Relaxed structures: P63/mmc TiSe(10-10) on Fm-3m NaF(100)

4 cells of TiSe(10-10) on 9 of NaF(100), with [2-423] along [011]; the film is strained by +1.0% and −0.2% in the plane and −0.3% along its normal. The learned potential PET-MAD placed the film on the substrate, for up to three pairs of terminations. DFT then relaxed up to 6 Å on each side of the interface, with the rest of the substrate held and the rest of the film rigid, and the same atoms of each slab alone.

The interface (72 F, 72 Na, 32 Se and 32 Ti atoms), relaxed in r2SCAN+rVV10:
208
Lattice="9.6432 0 0 0 9.6432 0 0 0 43.2" pbc="T T F"
F 0.002 3.213 6.729
F 3.216 3.213 6.729
F 6.431 3.213 6.729
F 0.002 6.427 6.729
F 3.216 6.427 6.729
F 6.431 6.427 6.729
F 0.002 9.641 6.729
F 3.216 9.641 6.729
F 6.431 9.641 6.729
Na 1.608 1.605 6.765
Na 4.822 1.605 6.765
Na 8.037 1.605 6.765
Na 1.608 4.819 6.765
Na 4.822 4.819 6.765
Na 8.037 4.819 6.765
Na 1.608 8.033 6.765
Na 4.822 8.033 6.765
Na 8.037 8.033 6.765
Na 0.006 0.003 9.039
Na 3.22 0.003 9.039
Na 6.435 0.003 9.039
F 1.615 1.611 9.045
F 4.829 1.611 9.045
F 8.044 1.611 9.045
Na 0.006 3.217 9.039
Na 3.22 3.217 9.039
Na 6.435 3.217 9.039
F 1.615 4.825 9.045
F 4.829 4.825 9.045
F 8.044 4.825 9.045
Na 0.006 6.432 9.039
Na 3.22 6.432 9.039
Na 6.435 6.432 9.039
F 1.615 8.04 9.045
F 4.829 8.04 9.045
F 8.044 8.04 9.045
F 0 0 11.334
F 3.214 0 11.334
F 6.429 0 11.334
Na 1.607 1.607 11.334
Na 4.822 1.607 11.334
Na 8.036 1.607 11.334
F 0 3.214 11.334
F 3.214 3.214 11.334
F 6.429 3.214 11.334
Na 1.607 4.822 11.334
Na 4.822 4.822 11.334
Na 8.036 4.822 11.334
F 0 6.429 11.334
F 3.214 6.429 11.334
F 6.429 6.429 11.334
Na 1.607 8.036 11.334
Na 4.822 8.036 11.334
Na 8.036 8.036 11.334
Na 0 0 13.607
Na 3.214 0 13.607
Na 6.429 0 13.607
F 1.607 1.607 13.607
F 4.822 1.607 13.607
F 8.036 1.607 13.607
Na 0 3.214 13.607
Na 3.214 3.214 13.607
Na 6.429 3.214 13.607
F 1.607 4.822 13.607
F 4.822 4.822 13.607
F 8.036 4.822 13.607
Na 0 6.429 13.607
Na 3.214 6.429 13.607
Na 6.429 6.429 13.607
F 1.607 8.036 13.607
F 4.822 8.036 13.607
F 8.036 8.036 13.607
F 0 0 15.88
F 3.214 0 15.88
F 6.429 0 15.88
Na 1.607 1.607 15.88
Na 4.822 1.607 15.88
Na 8.036 1.607 15.88
F 0 3.214 15.88
F 3.214 3.214 15.88
F 6.429 3.214 15.88
Na 1.607 4.822 15.88
Na 4.822 4.822 15.88
Na 8.036 4.822 15.88
F 0 6.429 15.88
F 3.214 6.429 15.88
F 6.429 6.429 15.88
Na 1.607 8.036 15.88
Na 4.822 8.036 15.88
Na 8.036 8.036 15.88
Na 6.428 0 18.164
Na 9.641 0.004 18.162
F 1.608 1.607 18.165
F 4.82 1.609 18.162
F 8.035 1.608 18.174
Na 3.211 3.217 18.161
Na 6.431 3.214 18.162
Na 9.642 3.215 18.168
F 1.606 4.822 18.173
F 4.822 4.821 18.162
F 8.034 4.824 18.166
Na 0.001 6.427 18.161
Na 3.214 6.43 18.165
Na 6.426 6.431 18.166
F 1.605 8.038 18.163
F 4.821 8.037 18.177
F 8.036 8.036 18.161
Na 3.215 9.642 18.166
F 9.64 0.009 20.45
Na 1.608 1.607 20.445
Na 4.82 1.611 20.433
F 3.206 3.217 20.446
Na 4.82 4.819 20.436
Na 8.033 4.825 20.446
F 0.001 6.423 20.447
Na 1.603 8.037 20.436
Na 8.037 8.037 20.433
Na 8.033 1.606 20.475
F 6.435 3.214 20.45
F 9.641 3.215 20.458
Na 1.607 4.824 20.472
F 3.216 6.433 20.452
F 6.421 6.434 20.462
Na 4.821 8.037 20.484
F 3.217 9.638 20.462
F 6.425 9.642 20.451
Na 3.196 0.016 22.748
Na 6.428 0.002 22.719
F 1.592 1.627 22.726
F 4.85 1.592 22.681
Na 3.223 3.202 22.725
Na 6.416 3.232 22.731
Na 9.642 3.216 22.72
F 4.789 4.834 22.69
F 8.053 4.81 22.728
Na 3.212 6.429 22.716
Na 6.442 6.413 22.748
Na 9.627 6.44 22.726
F 1.617 8.006 22.693
F 8.018 8.067 22.679
Na 0.014 9.634 22.731
F 8.033 1.608 22.839
F 1.606 4.824 22.825
F 4.819 8.036 22.891
Se 3.695 2.127 25.648
Se 6.125 4.526 25.645
Se 8.536 6.93 25.648
Se 1.291 9.361 25.646
Ti 1.413 2.003 26.892
Ti 5.996 2.241 26.882
Ti 3.827 4.41 26.884
Ti 8.409 4.646 26.89
Ti 6.24 6.819 26.879
Ti 1.176 7.063 26.885
Ti 8.649 9.23 26.881
Ti 3.586 9.475 26.878
Se 8.525 2.116 27.4
Se 1.297 4.533 27.403
Se 3.709 6.944 27.383
Se 6.117 9.351 27.389
Se 2.5 0.911 28.771
Se 4.91 3.323 28.771
Se 7.321 5.735 28.771
Se 0.088 8.145 28.771
Ti 4.949 0.875 29.454
Ti 0.053 0.95 29.461
Ti 7.358 3.287 29.458
Ti 2.461 3.359 29.462
Ti 0.125 5.698 29.462
Ti 4.872 5.772 29.454
Ti 2.536 8.105 29.453
Ti 7.283 8.183 29.456
Se 7.32 0.912 30.543
Se 0.088 3.323 30.545
Se 2.5 5.734 30.543
Se 4.909 8.145 30.54
Se 3.707 2.119 31.623
Se 6.118 4.53 31.623
Se 8.529 6.941 31.623
Se 1.297 9.351 31.623
Ti 1.324 2.091 32.622
Ti 6.089 2.147 32.625
Ti 3.735 4.501 32.622
Ti 8.5 4.558 32.625
Ti 6.145 6.912 32.622
Ti 1.268 6.969 32.625
Ti 8.556 9.323 32.622
Ti 3.678 9.38 32.625
Se 8.526 2.118 33.414
Se 1.294 4.529 33.414
Se 3.705 6.939 33.414
Se 6.116 9.35 33.414
Se 2.504 0.921 34.743
Se 4.915 3.332 34.743
Se 7.326 5.743 34.743
Se 0.094 8.154 34.743
Ti 5.056 0.782 35.31
Ti 9.602 1.059 35.309
Ti 7.467 3.193 35.31
Ti 2.37 3.47 35.309
Ti 0.234 5.603 35.31
Ti 4.78 5.88 35.309
Ti 2.645 8.014 35.31
Ti 7.191 8.291 35.309
Se 7.327 0.921 36.583
Se 0.095 3.332 36.583
Se 2.506 5.742 36.583
Se 4.917 8.153 36.583

The strained slab of P63/mmc TiSe(10-10) alone (32 Se and 32 Ti atoms), relaxed in r2SCAN+rVV10:
64
Lattice="9.6432 0 0 0 9.6432 0 0 0 24" pbc="T T F"
Se 3.712 2.127 6.511
Se 6.123 4.537 6.511
Se 8.534 6.948 6.511
Se 1.302 9.359 6.511
Ti 1.425 2.004 7.771
Ti 6.001 2.249 7.771
Ti 3.835 4.415 7.771
Ti 8.412 4.66 7.771
Ti 6.246 6.826 7.771
Ti 1.179 7.071 7.771
Ti 8.657 9.236 7.771
Ti 3.59 9.482 7.771
Se 8.534 2.126 8.285
Se 1.302 4.537 8.285
Se 3.712 6.948 8.285
Se 6.123 9.358 8.285
Se 2.504 0.919 9.658
Se 4.915 3.33 9.658
Se 7.326 5.74 9.658
Se 0.093 8.151 9.658
Ti 4.951 0.883 10.349
Ti 7.362 3.293 10.349
Ti 0.129 5.704 10.349
Ti 2.54 8.115 10.349
Ti 0.058 0.954 10.351
Ti 2.469 3.365 10.351
Ti 4.879 5.776 10.351
Ti 7.29 8.186 10.351
Se 7.325 0.919 11.429
Se 0.093 3.33 11.429
Se 2.504 5.74 11.429
Se 4.914 8.151 11.429
Se 3.711 2.124 12.504
Se 6.122 4.534 12.504
Se 8.532 6.945 12.504
Se 1.3 9.356 12.504
Ti 1.327 2.095 13.503
Ti 6.093 2.152 13.506
Ti 3.738 4.506 13.503
Ti 8.503 4.562 13.506
Ti 6.149 6.917 13.503
Ti 1.271 6.973 13.506
Ti 8.56 9.327 13.503
Ti 3.682 9.384 13.506
Se 8.53 2.123 14.295
Se 1.298 4.533 14.295
Se 3.708 6.944 14.295
Se 6.119 9.355 14.295
Se 2.508 0.926 15.624
Se 4.919 3.337 15.624
Se 7.329 5.747 15.624
Se 0.097 8.158 15.624
Ti 5.059 0.786 16.191
Ti 9.605 1.063 16.191
Ti 7.47 3.197 16.191
Ti 2.373 3.474 16.191
Ti 0.238 5.608 16.191
Ti 4.784 5.885 16.191
Ti 2.649 8.019 16.191
Ti 7.195 8.296 16.191
Se 7.331 0.925 17.464
Se 0.098 3.336 17.464
Se 2.509 5.747 17.464
Se 4.92 8.158 17.464
